Relaxed structures from a DFT study of Si(nPr)(OMe)3 adsorbed on bare Co(0001)

They can include metastable forms and reference structures, such as a clean host or a free molecule. Learned potentials proposed many of the starting structures, and made any amorphous part.

The free adsorbate (C6H16O3Si), relaxed in r2SCAN+rVV10:
26
C6H16O3Si
Si -0.499 0.446 -0.398
C 1.219 -1.104 3.131
C 1.109 -0.525 1.726
C -0.335 -0.198 1.329
H 2.254 -1.326 3.397
H 0.825 -0.404 3.87
H 0.645 -2.029 3.216
H 1.718 0.382 1.659
H 1.54 -1.229 1.006
H -0.964 -1.091 1.436
H -0.756 0.541 2.02
C -0.452 -1.969 -1.558
O 0.048 -0.644 -1.499
H -0.133 -2.552 -0.687
H -0.057 -2.444 -2.456
H -1.546 -1.983 -1.605
C -2.57 1.374 -1.814
O -2.078 0.784 -0.618
H -3.656 1.428 -1.741
H -2.171 2.383 -1.942
H -2.304 0.776 -2.691
C 1.688 1.871 -1.177
O 0.361 1.799 -0.683
H 2.409 1.798 -0.358
H 1.888 1.076 -1.898
H 1.817 2.838 -1.666

A slab (C6Co112H16O3Si, net moment 200 μB), relaxed in r2SCAN+rVV10 with the first 56 atoms held:
138
Lattice="13.0347 0 0 -6.5174 11.2884 0 0 0 30" pbc="T T F"
Co 3.724 0.537 5
Co 10.242 0.537 5
Co -0.466 1.344 5
Co 6.052 1.344 5
Co 1.862 2.15 5
Co 8.38 2.15 5
Co 4.19 2.957 5
Co 10.707 2.957 5
Co 0 3.763 5
Co 6.517 3.763 5
Co 2.328 4.569 5
Co 8.845 4.569 5
Co -1.862 5.375 5
Co 4.655 5.375 5
Co 0.466 6.182 5
Co 6.983 6.182 5
Co -3.724 6.988 5
Co 2.793 6.988 5
Co -1.397 7.794 5
Co 5.121 7.794 5
Co 0.931 8.601 5
Co 7.448 8.601 5
Co -3.259 9.407 5
Co 3.259 9.407 5
Co -0.931 10.213 5
Co 5.586 10.213 5
Co -5.121 11.02 5
Co 1.397 11.02 5
Co 5.121 0.269 7.001
Co 11.638 0.269 7.001
Co 0.931 1.075 7.001
Co 7.448 1.075 7.001
Co 3.259 1.881 7.001
Co 9.776 1.881 7.001
Co -0.931 2.688 7.001
Co 5.586 2.688 7.001
Co 1.397 3.494 7.001
Co 7.914 3.494 7.001
Co 3.724 4.3 7.001
Co 10.242 4.3 7.001
Co -0.466 5.107 7.001
Co 6.052 5.107 7.001
Co 1.862 5.913 7.001
Co 8.38 5.913 7.001
Co -2.328 6.719 7.001
Co 4.19 6.719 7.001
Co 0 7.526 7.001
Co 6.517 7.526 7.001
Co -4.19 8.332 7.001
Co 2.328 8.332 7.001
Co -1.862 9.138 7.001
Co 4.655 9.138 7.001
Co 0.466 9.945 7.001
Co 6.983 9.945 7.001
Co -3.724 10.751 7.001
Co 2.793 10.751 7.001
Co 6.522 3.764 9.049
Co 5.127 7.801 9.049
Co 3.736 0.547 9.05
Co 10.251 0.542 9.064
Co -0.46 1.351 9.064
Co 6.063 1.351 9.062
Co 1.869 2.159 9.063
Co 8.392 2.154 9.051
Co 4.195 2.965 9.061
Co 10.714 2.961 9.056
Co 0.007 3.768 9.063
Co 2.332 4.577 9.064
Co 8.848 4.595 9.082
Co -1.853 5.383 9.054
Co 4.658 5.385 9.052
Co 0.475 6.188 9.064
Co 7.005 6.183 9.08
Co -3.739 6.999 9.133
Co 2.798 6.996 9.065
Co -1.388 7.798 9.051
Co 0.939 8.608 9.063
Co 7.471 8.608 9.081
Co -3.264 9.399 9.079
Co 3.265 9.413 9.064
Co -0.921 10.223 9.051
Co 5.592 10.219 9.056
Co -5.117 11.033 9.054
Co 1.406 11.025 9.062
Co 5.129 0.277 10.982
Co 11.639 0.275 10.99
Co 0.933 1.084 10.988
Co 7.453 1.071 10.987
Co 3.264 1.893 10.987
Co 9.782 1.881 10.987
Co -0.924 2.688 10.992
Co 5.586 2.688 10.983
Co 1.401 3.498 10.993
Co 7.913 3.469 10.958
Co 3.723 4.303 10.99
Co 10.262 4.291 10.969
Co -0.452 5.105 10.987
Co 6.033 5.098 10.958
Co 1.868 5.917 10.995
Co -2.294 6.716 10.976
Co 4.19 6.722 10.985
Co 0.015 7.53 10.987
Co 6.502 7.532 10.96
Co 2.333 8.336 10.992
Co 4.656 9.143 10.983
Co -1.831 9.151 10.956
Co 0.477 9.95 10.988
Co 6.975 9.961 10.974
Co -3.716 10.785 10.959
Co 2.798 10.754 10.991
Co 8.374 5.888 11.123
Co -4.17 8.364 11.121
O 8.389 5.843 13.306
O -3.989 8.354 13.277
H 8.488 3.798 13.521
H -2.379 9.6 13.627
H -3.967 10.409 13.563
H 6.858 4.487 13.731
H 5.866 7.318 13.656
H 6.595 9.721 13.726
C 7.921 4.633 13.941
H 4.17 9.159 13.924
C -3.43 9.523 13.913
Si 8.222 7.241 14.188
C 6.465 7.706 14.495
C 6.215 9.215 14.625
C 4.737 9.539 14.781
H 4.568 10.616 14.835
H 8.09 4.687 15.02
H -2.04 7.278 15.025
H -3.517 9.441 14.999
H -2.56 5.609 15.32
H 6.107 7.18 15.388
H 6.781 9.621 15.47
O -4.038 7.052 15.607
C -2.668 6.644 15.656
H 4.325 9.078 15.683
H -2.335 6.723 16.689

A slab (C6Co112H16O3Si, net moment 200 μB), relaxed in r2SCAN+rVV10 with the first 56 atoms held:
138
Lattice="13.0347 0 0 -6.5174 11.2884 0 0 0 30" pbc="T T F"
Co 3.724 0.537 5
Co 10.242 0.537 5
Co -0.466 1.344 5
Co 6.052 1.344 5
Co 1.862 2.15 5
Co 8.38 2.15 5
Co 4.19 2.957 5
Co 10.707 2.957 5
Co 0 3.763 5
Co 6.517 3.763 5
Co 2.328 4.569 5
Co 8.845 4.569 5
Co -1.862 5.375 5
Co 4.655 5.375 5
Co 0.466 6.182 5
Co 6.983 6.182 5
Co -3.724 6.988 5
Co 2.793 6.988 5
Co -1.397 7.794 5
Co 5.121 7.794 5
Co 0.931 8.601 5
Co 7.448 8.601 5
Co -3.259 9.407 5
Co 3.259 9.407 5
Co -0.931 10.213 5
Co 5.586 10.213 5
Co -5.121 11.02 5
Co 1.397 11.02 5
Co 5.121 0.269 7.001
Co 11.638 0.269 7.001
Co 0.931 1.075 7.001
Co 7.448 1.075 7.001
Co 3.259 1.881 7.001
Co 9.776 1.881 7.001
Co -0.931 2.688 7.001
Co 5.586 2.688 7.001
Co 1.397 3.494 7.001
Co 7.914 3.494 7.001
Co 3.724 4.3 7.001
Co 10.242 4.3 7.001
Co -0.466 5.107 7.001
Co 6.052 5.107 7.001
Co 1.862 5.913 7.001
Co 8.38 5.913 7.001
Co -2.328 6.719 7.001
Co 4.19 6.719 7.001
Co 0 7.526 7.001
Co 6.517 7.526 7.001
Co -4.19 8.332 7.001
Co 2.328 8.332 7.001
Co -1.862 9.138 7.001
Co 4.655 9.138 7.001
Co 0.466 9.945 7.001
Co 6.983 9.945 7.001
Co -3.724 10.751 7.001
Co 2.793 10.751 7.001
Co -1.387 7.801 9.049
Co -0.922 10.219 9.05
Co 3.72 0.53 9.079
Co 10.248 0.544 9.066
Co -0.462 1.349 9.054
Co 6.061 1.353 9.054
Co 1.868 2.164 9.051
Co 8.389 2.156 9.062
Co 4.201 2.966 9.052
Co 10.715 2.96 9.065
Co 0.006 3.769 9.063
Co 6.527 3.769 9.063
Co 2.336 4.578 9.063
Co 8.856 4.573 9.052
Co -1.855 5.379 9.054
Co 4.661 5.384 9.062
Co 0.474 6.186 9.062
Co 6.986 6.183 9.05
Co -3.722 7.013 9.079
Co 2.799 6.996 9.065
Co 5.124 7.804 9.053
Co 0.942 8.607 9.061
Co 7.471 8.602 9.082
Co -3.27 9.418 9.131
Co 3.264 9.415 9.066
Co 5.594 10.22 9.051
Co -5.097 11.027 9.082
Co 1.406 11.028 9.062
Co 5.147 0.28 10.961
Co 11.64 0.274 10.988
Co 0.919 1.096 10.963
Co 7.458 1.081 10.99
Co 3.266 1.912 10.96
Co 9.781 1.884 10.993
Co -0.931 2.694 10.992
Co 5.593 2.693 10.986
Co 1.398 3.503 10.985
Co 7.918 3.49 10.987
Co 3.729 4.312 10.988
Co 10.247 4.301 10.986
Co -0.459 5.106 10.992
Co 6.051 5.106 10.984
Co 1.868 5.916 10.993
Co 8.376 5.89 10.959
Co -2.307 6.708 10.961
Co 4.188 6.723 10.991
Co 0.017 7.521 10.979
Co 6.498 7.52 10.961
Co 2.333 8.336 10.994
Co -1.824 9.135 10.971
Co 4.656 9.142 10.988
Co 0.484 9.951 10.98
Co 6.967 9.953 10.963
Co 2.801 10.755 10.995
Co -4.189 8.31 11.118
Co -3.712 10.779 11.121
O -4.218 8.268 13.304
O -3.708 10.812 13.308
H 2.557 1.569 13.43
H 7.813 6.468 13.412
H -1.375 8.115 13.729
H -1.014 9.821 13.736
C 3.118 0.784 13.945
H 4.188 0.983 13.857
H -3.497 6.397 13.864
C 8.62 6.985 13.939
H 6.208 9.201 14.209
H 6.561 10.941 14.193
Si -3.893 9.525 14.337
H 0.957 8.507 14.449
C -1.159 8.957 14.4
C 6.568 10.039 14.814
H 2.817 0.763 14.996
H 8.334 7.117 14.986
C 0.135 8.679 15.149
C -2.364 9.21 15.317
O -5.154 9.777 15.325
H 5.902 10.182 15.664
H 0.038 7.793 15.781
H 0.406 9.522 15.789
H -2.526 8.353 15.981
H -2.169 10.061 15.98

A slab (C6Co112H16O3Si, net moment 199.9 μB), relaxed in r2SCAN+rVV10 with the first 56 atoms held:
138
Lattice="13.0347 0 0 -6.5174 11.2884 0 0 0 30" pbc="T T F"
Co 3.724 0.537 5
Co 10.242 0.537 5
Co -0.466 1.344 5
Co 6.052 1.344 5
Co 1.862 2.15 5
Co 8.38 2.15 5
Co 4.19 2.957 5
Co 10.707 2.957 5
Co 0 3.763 5
Co 6.517 3.763 5
Co 2.328 4.569 5
Co 8.845 4.569 5
Co -1.862 5.375 5
Co 4.655 5.375 5
Co 0.466 6.182 5
Co 6.983 6.182 5
Co -3.724 6.988 5
Co 2.793 6.988 5
Co -1.397 7.794 5
Co 5.121 7.794 5
Co 0.931 8.601 5
Co 7.448 8.601 5
Co -3.259 9.407 5
Co 3.259 9.407 5
Co -0.931 10.213 5
Co 5.586 10.213 5
Co -5.121 11.02 5
Co 1.397 11.02 5
Co 5.121 0.269 7.001
Co 11.638 0.269 7.001
Co 0.931 1.075 7.001
Co 7.448 1.075 7.001
Co 3.259 1.881 7.001
Co 9.776 1.881 7.001
Co -0.931 2.688 7.001
Co 5.586 2.688 7.001
Co 1.397 3.494 7.001
Co 7.914 3.494 7.001
Co 3.724 4.3 7.001
Co 10.242 4.3 7.001
Co -0.466 5.107 7.001
Co 6.052 5.107 7.001
Co 1.862 5.913 7.001
Co 8.38 5.913 7.001
Co -2.328 6.719 7.001
Co 4.19 6.719 7.001
Co 0 7.526 7.001
Co 6.517 7.526 7.001
Co -4.19 8.332 7.001
Co 2.328 8.332 7.001
Co -1.862 9.138 7.001
Co 4.655 9.138 7.001
Co 0.466 9.945 7.001
Co 6.983 9.945 7.001
Co -3.724 10.751 7.001
Co 2.793 10.751 7.001
Co 8.384 2.156 9.049
Co 6.524 3.767 9.05
Co -1.39 7.802 9.05
Co 3.732 0.545 9.065
Co 10.25 0.542 9.053
Co -0.459 1.346 9.051
Co 6.057 1.348 9.063
Co 1.871 2.155 9.063
Co 4.194 2.964 9.063
Co 10.707 2.981 9.081
Co 0.014 3.768 9.053
Co 2.336 4.577 9.063
Co 8.866 4.591 9.13
Co -1.863 5.368 9.082
Co 4.66 5.384 9.054
Co 0.473 6.191 9.054
Co 7.008 6.184 9.079
Co -3.73 6.986 9.079
Co 2.798 6.996 9.063
Co 5.123 7.8 9.051
Co 0.938 8.609 9.064
Co 7.452 8.613 9.051
Co -3.248 9.416 9.054
Co 3.264 9.413 9.062
Co -0.923 10.222 9.066
Co 5.591 10.218 9.063
Co -5.112 11.027 9.062
Co 1.404 11.025 9.063
Co 5.125 0.272 10.995
Co 11.642 0.269 10.985
Co 0.94 1.075 10.988
Co 7.448 1.068 10.985
Co 3.262 1.884 10.993
Co 9.774 1.861 10.959
Co -0.906 2.674 10.961
Co 5.58 2.685 10.984
Co 1.407 3.497 10.986
Co 7.897 3.474 10.969
Co 3.724 4.303 10.991
Co -0.442 5.115 10.967
Co 6.037 5.101 10.962
Co 1.872 5.918 10.986
Co -2.313 6.739 10.96
Co 4.191 6.723 10.985
Co 0.008 7.532 10.982
Co 6.501 7.547 10.96
Co 2.332 8.336 10.991
Co -4.184 8.361 10.962
Co -1.857 9.146 10.987
Co 4.652 9.145 10.987
Co 0.47 9.947 10.994
Co 6.986 9.954 10.985
Co 2.796 10.748 10.99
Co -3.719 10.761 10.991
Co 10.26 4.283 11.124
Co 8.366 5.935 11.117
O 10.226 4.199 13.319
O 8.327 5.962 13.307
H 6.457 6.836 13.378
H -1.004 3.21 13.511
H 10.581 2.192 13.729
H -0.648 5.675 13.726
H 7.93 2.514 13.95
C 11.026 3.167 13.939
C 7.4 6.877 13.933
H -2.288 7.579 13.886
H 7.804 7.89 13.893
H 0.17 7.21 13.965
H 6.625 3.7 14.149
Si 9.276 5.085 14.349
C -0.511 6.497 14.436
C 7.431 3.174 14.669
C -1.835 7.155 14.794
H 11.085 3.322 15.02
H 7.211 6.58 14.969
O 8.354 4.1 15.251
H -0.017 6.094 15.325
H 7.01 2.572 15.473
C -2.818 6.193 15.486
H -1.644 8.007 15.454
H -3.573 6.757 16.045
H -2.295 5.595 16.241

A slab (C6Co112H16O3Si, net moment 200 μB), relaxed in r2SCAN+rVV10 with the first 56 atoms held:
138
Lattice="13.0347 0 0 -6.5174 11.2884 0 0 0 30" pbc="T T F"
Co 3.724 0.537 5
Co 10.242 0.537 5
Co -0.466 1.344 5
Co 6.052 1.344 5
Co 1.862 2.15 5
Co 8.38 2.15 5
Co 4.19 2.957 5
Co 10.707 2.957 5
Co 0 3.763 5
Co 6.517 3.763 5
Co 2.328 4.569 5
Co 8.845 4.569 5
Co -1.862 5.375 5
Co 4.655 5.375 5
Co 0.466 6.182 5
Co 6.983 6.182 5
Co -3.724 6.988 5
Co 2.793 6.988 5
Co -1.397 7.794 5
Co 5.121 7.794 5
Co 0.931 8.601 5
Co 7.448 8.601 5
Co -3.259 9.407 5
Co 3.259 9.407 5
Co -0.931 10.213 5
Co 5.586 10.213 5
Co -5.121 11.02 5
Co 1.397 11.02 5
Co 5.121 0.269 7.001
Co 11.638 0.269 7.001
Co 0.931 1.075 7.001
Co 7.448 1.075 7.001
Co 3.259 1.881 7.001
Co 9.776 1.881 7.001
Co -0.931 2.688 7.001
Co 5.586 2.688 7.001
Co 1.397 3.494 7.001
Co 7.914 3.494 7.001
Co 3.724 4.3 7.001
Co 10.242 4.3 7.001
Co -0.466 5.107 7.001
Co 6.052 5.107 7.001
Co 1.862 5.913 7.001
Co 8.38 5.913 7.001
Co -2.328 6.719 7.001
Co 4.19 6.719 7.001
Co 0 7.526 7.001
Co 6.517 7.526 7.001
Co -4.19 8.332 7.001
Co 2.328 8.332 7.001
Co -1.862 9.138 7.001
Co 4.655 9.138 7.001
Co 0.466 9.945 7.001
Co 6.983 9.945 7.001
Co -3.724 10.751 7.001
Co 2.793 10.751 7.001
Co 3.729 0.545 9.059
Co 10.251 0.544 9.059
Co -0.456 1.349 9.061
Co 6.06 1.354 9.06
Co 1.87 2.155 9.064
Co 8.387 2.158 9.06
Co 4.196 2.963 9.062
Co 10.716 2.961 9.059
Co 0.01 3.77 9.054
Co 6.523 3.771 9.062
Co 2.333 4.576 9.054
Co 8.85 4.577 9.059
Co -1.856 5.377 9.052
Co 4.663 5.381 9.063
Co 0.465 6.21 9.1
Co 6.988 6.19 9.064
Co -3.719 6.997 9.052
Co 2.805 6.994 9.054
Co -1.37 7.799 9.091
Co 5.13 7.802 9.063
Co 0.921 8.597 9.103
Co 7.454 8.608 9.065
Co -3.252 9.412 9.052
Co 3.265 9.413 9.053
Co -0.922 10.223 9.062
Co 5.594 10.22 9.063
Co -5.115 11.026 9.062
Co 1.402 11.024 9.061
Co 5.114 0.283 10.975
Co 11.647 0.271 10.988
Co 0.936 1.077 10.991
Co 7.456 1.096 10.981
Co 3.261 1.885 10.992
Co 9.785 1.888 10.983
Co -0.926 2.68 10.982
Co 5.587 2.695 10.986
Co 1.404 3.493 10.982
Co 7.917 3.505 10.984
Co 3.731 4.3 10.988
Co 10.238 4.3 10.976
Co -0.468 5.085 10.972
Co 6.057 5.111 10.99
Co 1.887 5.907 10.971
Co 8.378 5.917 10.987
Co -2.343 6.716 10.96
Co 4.204 6.721 10.986
Co 6.522 7.53 10.993
Co -4.188 8.336 10.984
Co 2.349 8.332 10.972
Co -1.874 9.147 10.971
Co 4.666 9.143 10.986
Co 6.988 9.948 10.992
Co 0.471 9.97 11
Co -3.726 10.757 10.982
Co 2.809 10.756 10.971
Co 0.003 7.519 11.174
H 0.179 10.34 13.143
H 0.01 5.213 13.263
O -0.016 7.275 13.423
H 1.795 9.735 13.542
H 7.392 1.459 13.648
H -1.581 5.918 13.691
H -2.787 8.476 13.696
C -0.502 5.985 13.852
H 9.024 0.892 14.011
C 0.811 9.962 13.974
H -2.284 10.139 14.066
C 8.036 1.068 14.446
C -2.518 9.163 14.508
Si 0.061 8.417 14.641
H -0.265 5.82 14.905
C 0.938 11.073 15.024
H 8.13 1.85 15.203
H -3.375 9.274 15.172
O -1.425 8.658 15.267
H -0.044 11.277 15.463
O 0.952 7.775 15.834
H 1.574 10.717 15.842
C 0.667 7.818 17.226
H -0.374 7.555 17.424
H 0.86 8.815 17.63
H 1.323 7.104 17.722

The free adsorbate (C6H16O3Si), relaxed in r2SCAN+rVV10:
26
C6H16O3Si
Si 0.491 -0.492 -0.434
C -2.999 1.733 0.461
C -1.521 1.388 0.333
C -1.288 0.009 -0.296
H -3.146 2.719 0.908
H -3.486 1.731 -0.517
H -3.514 1.001 1.087
H -1.023 2.154 -0.27
H -1.048 1.421 1.318
H -1.816 -0.751 0.294
H -1.734 -0.026 -1.297
C 1.834 1.766 -1.037
O 1.388 0.471 -1.397
H 1.774 1.937 0.043
H 1.234 2.526 -1.544
H 2.873 1.878 -1.351
C 2.406 -0.839 1.402
O 1.067 -0.473 1.102
H 2.547 -0.758 2.479
H 2.614 -1.868 1.093
H 3.12 -0.178 0.901
C 0.015 -3.11 -0.631
O 0.679 -1.959 -1.125
H 0.086 -3.183 0.46
H -1.042 -3.107 -0.913
H 0.488 -3.989 -1.069

A slab (C6Co112H16O3Si, net moment 186.5 μB), relaxed in rev-vdW-DF2 with the first 56 atoms held:
138
Lattice="13.0856 0 0 -6.5428 11.3324 0 0 0 30.117" pbc="T T F"
Co 3.738 0.539 5.019
Co 10.282 0.539 5.019
Co -0.468 1.349 5.019
Co 6.076 1.349 5.019
Co 1.869 2.158 5.019
Co 8.413 2.158 5.019
Co 4.206 2.969 5.019
Co 10.749 2.969 5.019
Co 0 3.778 5.019
Co 6.542 3.778 5.019
Co 2.337 4.587 5.019
Co 8.879 4.587 5.019
Co -1.869 5.396 5.019
Co 4.673 5.396 5.019
Co 0.468 6.206 5.019
Co 7.01 6.206 5.019
Co -3.739 7.015 5.019
Co 2.804 7.015 5.019
Co -1.402 7.824 5.019
Co 5.141 7.824 5.019
Co 0.935 8.634 5.019
Co 7.477 8.634 5.019
Co -3.272 9.444 5.019
Co 3.272 9.444 5.019
Co -0.935 10.253 5.019
Co 5.608 10.253 5.019
Co -5.141 11.063 5.019
Co 1.402 11.063 5.019
Co 5.141 0.27 7.028
Co 11.683 0.27 7.028
Co 0.935 1.079 7.028
Co 7.477 1.079 7.028
Co 3.272 1.888 7.028
Co 9.814 1.888 7.028
Co -0.935 2.698 7.028
Co 5.608 2.698 7.028
Co 1.402 3.508 7.028
Co 7.945 3.508 7.028
Co 3.738 4.317 7.028
Co 10.282 4.317 7.028
Co -0.468 5.127 7.028
Co 6.076 5.127 7.028
Co 1.869 5.936 7.028
Co 8.413 5.936 7.028
Co -2.337 6.745 7.028
Co 4.206 6.745 7.028
Co 0 7.555 7.028
Co 6.542 7.555 7.028
Co -4.206 8.364 7.028
Co 2.337 8.364 7.028
Co -1.869 9.174 7.028
Co 4.673 9.174 7.028
Co 0.468 9.984 7.028
Co 7.01 9.984 7.028
Co -3.739 10.793 7.028
Co 2.804 10.793 7.028
Co 3.75 0.542 9.066
Co 10.29 0.538 9.075
Co -0.461 1.35 9.075
Co 6.085 1.351 9.073
Co 1.877 2.16 9.075
Co 8.424 2.157 9.067
Co 4.213 2.97 9.074
Co 10.756 2.967 9.071
Co 0.007 3.777 9.075
Co 6.548 3.776 9.063
Co 2.343 4.588 9.076
Co 8.884 4.605 9.09
Co -1.862 5.398 9.07
Co 4.678 5.399 9.068
Co 0.475 6.206 9.075
Co 7.033 6.203 9.09
Co -3.749 7.019 9.127
Co 2.809 7.017 9.076
Co -1.395 7.823 9.067
Co 5.146 7.826 9.065
Co 0.941 8.635 9.075
Co 7.501 8.633 9.093
Co -3.275 9.43 9.088
Co 3.276 9.444 9.075
Co -0.926 10.257 9.067
Co 5.614 10.252 9.07
Co -5.136 11.066 9.068
Co 1.41 11.063 9.074
Co 5.152 0.276 11.013
Co 11.688 0.273 11.02
Co 0.94 1.085 11.019
Co 7.485 1.074 11.018
Co 3.28 1.898 11.019
Co 9.823 1.886 11.017
Co -0.925 2.695 11.022
Co 5.612 2.697 11.015
Co 1.409 3.508 11.023
Co 7.947 3.481 10.99
Co 3.741 4.32 11.021
Co 10.306 4.304 11.001
Co -0.453 5.124 11.019
Co 6.058 5.117 10.993
Co 1.875 5.938 11.024
Co -2.3 6.74 11.005
Co 4.207 6.747 11.016
Co 0.014 7.558 11.019
Co 6.522 7.559 10.993
Co 2.343 8.367 11.022
Co -1.837 9.185 10.99
Co 4.673 9.178 11.012
Co 0.479 9.987 11.02
Co 7.001 10 11.005
Co -3.729 10.824 10.99
Co 2.811 10.795 11.021
Co 8.409 5.915 11.13
Co -4.191 8.389 11.127
O 8.419 5.86 13.342
O -4.065 8.406 13.311
H 8.587 3.807 13.533
H -4.076 10.476 13.575
H 5.85 7.301 13.668
H -2.471 9.679 13.71
H 6.932 4.447 13.803
H 6.489 9.732 13.813
C 8.004 4.625 13.982
H 4.073 9.091 14.009
C -3.54 9.593 13.959
Si 8.21 7.267 14.228
C 6.431 7.685 14.532
C 6.131 9.184 14.706
C 4.639 9.455 14.883
H -3.67 9.523 15.049
H 4.436 10.532 14.983
H 8.208 4.673 15.064
H -2.476 5.904 15.066
H 6.08 7.116 15.412
H -2.071 7.585 15.522
H 6.692 9.588 15.567
O 8.98 7.095 15.667
C -2.721 6.726 15.757
H 4.245 8.945 15.775
H -2.527 6.403 16.788

A slab (C6Co112H16O3Si, net moment 188.7 μB), relaxed in vdW-DF2 with the first 56 atoms held:
138
Lattice="13.4975 0 0 -6.7487 11.6892 0 0 0 31.065" pbc="T T F"
Co 3.856 0.556 5.177
Co 10.606 0.556 5.177
Co -0.483 1.392 5.177
Co 6.267 1.392 5.177
Co 1.928 2.226 5.177
Co 8.678 2.226 5.177
Co 4.339 3.062 5.177
Co 11.087 3.062 5.177
Co 0 3.897 5.177
Co 6.748 3.897 5.177
Co 2.411 4.731 5.177
Co 9.159 4.731 5.177
Co -1.928 5.566 5.177
Co 4.82 5.566 5.177
Co 0.482 6.402 5.177
Co 7.231 6.402 5.177
Co -3.856 7.236 5.177
Co 2.892 7.236 5.177
Co -1.447 8.071 5.177
Co 5.303 8.071 5.177
Co 0.964 8.906 5.177
Co 7.712 8.906 5.177
Co -3.375 9.741 5.177
Co 3.375 9.741 5.177
Co -0.964 10.576 5.177
Co 5.784 10.576 5.177
Co -5.303 11.411 5.177
Co 1.447 11.411 5.177
Co 5.303 0.279 7.249
Co 12.051 0.279 7.249
Co 0.964 1.113 7.249
Co 7.712 1.113 7.249
Co 3.375 1.948 7.249
Co 10.123 1.948 7.249
Co -0.964 2.783 7.249
Co 5.784 2.783 7.249
Co 1.447 3.618 7.249
Co 8.195 3.618 7.249
Co 3.856 4.453 7.249
Co 10.606 4.453 7.249
Co -0.483 5.288 7.249
Co 6.267 5.288 7.249
Co 1.928 6.123 7.249
Co 8.677 6.123 7.249
Co -2.411 6.957 7.249
Co 4.339 6.957 7.249
Co 0 7.793 7.249
Co 6.748 7.793 7.249
Co -4.339 8.628 7.249
Co 2.411 8.628 7.249
Co -1.928 9.462 7.249
Co 4.82 9.462 7.249
Co 0.483 10.298 7.249
Co 7.231 10.298 7.249
Co -3.856 11.133 7.249
Co 2.892 11.133 7.249
Co 3.871 0.56 9.352
Co 10.617 0.556 9.365
Co -0.473 1.393 9.364
Co 6.279 1.394 9.362
Co 1.938 2.229 9.364
Co 8.691 2.225 9.354
Co 4.348 3.064 9.362
Co 11.097 3.061 9.36
Co 0.01 3.896 9.364
Co 6.757 3.895 9.351
Co 2.419 4.733 9.365
Co 9.167 4.75 9.379
Co -1.918 5.568 9.358
Co 4.827 5.57 9.356
Co 0.493 6.402 9.364
Co 7.257 6.399 9.378
Co -3.863 7.241 9.421
Co 2.9 7.238 9.365
Co -1.436 8.07 9.355
Co 5.311 8.073 9.351
Co 0.974 8.907 9.364
Co 7.74 8.906 9.383
Co -3.375 9.727 9.378
Co 3.382 9.742 9.364
Co -0.952 10.58 9.354
Co 5.793 10.575 9.358
Co -5.295 11.415 9.354
Co 1.458 11.412 9.363
Co 8.2 3.593 11.333
Co 10.63 4.442 11.349
Co 6.253 5.279 11.337
Co 6.729 7.799 11.333
Co -1.892 9.474 11.334
Co 7.226 10.315 11.348
Co -3.844 11.165 11.331
Co 5.316 0.285 11.357
Co 12.058 0.281 11.365
Co 0.972 1.119 11.362
Co 7.723 1.11 11.363
Co 10.134 1.947 11.362
Co 3.386 1.958 11.363
Co -0.952 2.781 11.366
Co 5.792 2.783 11.359
Co 1.456 3.619 11.366
Co 3.86 4.456 11.365
Co -0.464 5.285 11.363
Co 1.937 6.125 11.367
Co -2.37 6.952 11.351
Co 4.342 6.96 11.361
Co 0.018 7.796 11.363
Co 2.419 8.631 11.367
Co 4.824 9.467 11.359
Co 0.497 10.302 11.364
Co 2.902 11.135 11.366
Co 8.676 6.104 11.465
Co -4.32 8.652 11.471
O 8.649 6.096 13.941
O -4.184 8.64 13.886
H 8.756 4.029 14.095
H -4.115 10.72 14.12
H -2.545 9.882 14.235
H 6.126 7.626 14.297
H 7.131 4.7 14.381
C -3.6 9.84 14.508
H 6.816 10.051 14.492
C 8.198 4.84 14.562
H 4.376 9.476 14.664
Si 8.502 7.513 14.83
C 6.717 7.979 15.153
C 6.444 9.494 15.36
C 4.945 9.8 15.541
H 8.399 4.856 15.635
H -3.704 9.798 15.593
H 4.775 10.872 15.67
H -2.642 6.023 15.847
H 6.36 7.414 16.023
H -2.17 7.723 16.071
H 7.001 9.857 16.231
O -4.231 7.341 16.287
C -2.838 6.933 16.42
H 4.541 9.283 16.415
H -2.657 6.746 17.477

The free adsorbate (C6H16O3Si), relaxed in rev-vdW-DF2:
26
C6H16O3Si
Si -0.498 0.446 -0.406
C 1.216 -1.105 3.155
C 1.114 -0.535 1.74
C -0.328 -0.191 1.337
H 2.255 -1.342 3.423
H 0.83 -0.387 3.895
H 0.623 -2.028 3.249
H 1.742 0.368 1.666
H 1.54 -1.258 1.023
H -0.974 -1.08 1.452
H -0.743 0.567 2.023
C -0.438 -1.991 -1.581
O 0.051 -0.656 -1.513
H -0.151 -2.571 -0.687
H 0.003 -2.473 -2.464
H -1.537 -2.016 -1.677
C -2.602 1.387 -1.807
O -2.09 0.789 -0.617
H -3.695 1.445 -1.713
H -2.198 2.402 -1.942
H -2.354 0.786 -2.698
C 1.701 1.883 -1.192
O 0.364 1.809 -0.706
H 2.423 1.782 -0.365
H 1.901 1.099 -1.938
H 1.841 2.868 -1.658

The free adsorbate (C6H16O3Si), relaxed in vdW-DF2:
26
C6H16O3Si
Si -0.498 0.444 -0.417
C 1.219 -1.098 3.19
C 1.125 -0.544 1.755
C -0.325 -0.184 1.342
H 2.25 -1.341 3.458
H 0.845 -0.369 3.914
H 0.62 -2.007 3.295
H 1.76 0.345 1.671
H 1.537 -1.281 1.056
H -0.972 -1.061 1.467
H -0.724 0.58 2.019
C -0.434 -2.03 -1.604
O 0.057 -0.672 -1.525
H -0.18 -2.592 -0.7
H 0.043 -2.503 -2.461
H -1.519 -2.048 -1.742
C -2.644 1.402 -1.821
O -2.102 0.784 -0.627
H -3.725 1.449 -1.7
H -2.246 2.412 -1.943
H -2.405 0.812 -2.709
C 1.73 1.896 -1.208
O 0.368 1.819 -0.723
H 2.436 1.671 -0.404
H 1.889 1.2 -2.033
H 1.896 2.916 -1.551
